Relaxed structures from a DFT study of a free-standing (11-20) film of 10 cation layers cut from wurtzite (P63mc) AlN; with 3 HF taken up on each face per 27 Å² cell

They can include metastable forms, forms that only their symmetry keeps from distorting, and reference structures, such as a clean host or a free molecule. Many lattices were held, and may come from another functional. Learned potentials proposed many of the starting structures, and made any amorphous part.

A film (20 Al, 6 F, 6 H and 20 N atoms), relaxed in r2SCAN+rVV10:
52
Lattice="4.9695 0 0 0 5.3723 0 0 0 31.8" pbc="T T F"
H 3.658 0.176 6.977
F 1.72 3.548 7.364
H 2.298 0.916 7.493
N 3.157 0.473 7.813
F 0.64 0.92 7.825
H 4.939 3.784 8.117
Al 2.612 4.167 8.65
Al 4.378 1.593 8.762
N 4.346 3.47 8.896
F 2.101 2.12 9.462
Al 0.002 4.452 10.419
N 1.878 4.575 10.388
N 4.337 0.866 10.501
Al 2.467 0.925 10.651
Al 4.935 1.804 12.023
Al 2.454 3.623 11.963
N 4.354 3.594 11.984
N 1.849 1.844 12.114
N 1.864 4.508 13.536
Al 4.933 4.496 13.548
Al 2.449 0.925 13.625
N 4.343 0.915 13.585
Al 4.932 1.813 15.136
Al 2.447 3.61 15.095
N 4.345 3.605 15.105
N 1.858 1.822 15.16
N 1.859 4.508 16.64
Al 2.448 0.923 16.704
N 4.346 0.919 16.694
Al 4.932 4.499 16.663
Al 2.451 3.611 18.175
N 4.345 3.601 18.214
N 1.866 1.822 18.264
Al 4.934 1.809 18.252
N 1.852 4.531 19.686
Al 2.457 0.937 19.837
N 4.356 0.908 19.816
Al 4.937 4.49 19.776
Al 2.47 3.611 21.148
N 4.34 3.552 21.298
Al 0.005 1.766 21.381
N 1.881 1.889 21.412
F 2.108 4.807 22.338
N 4.35 0.784 22.904
Al 4.38 4.279 23.036
Al 2.615 1.481 23.15
H 4.943 1.098 23.682
N 3.162 3.159 23.989
F 0.645 3.604 23.967
H 2.303 3.601 24.311
F 1.723 0.863 24.435
H 3.666 2.862 24.823
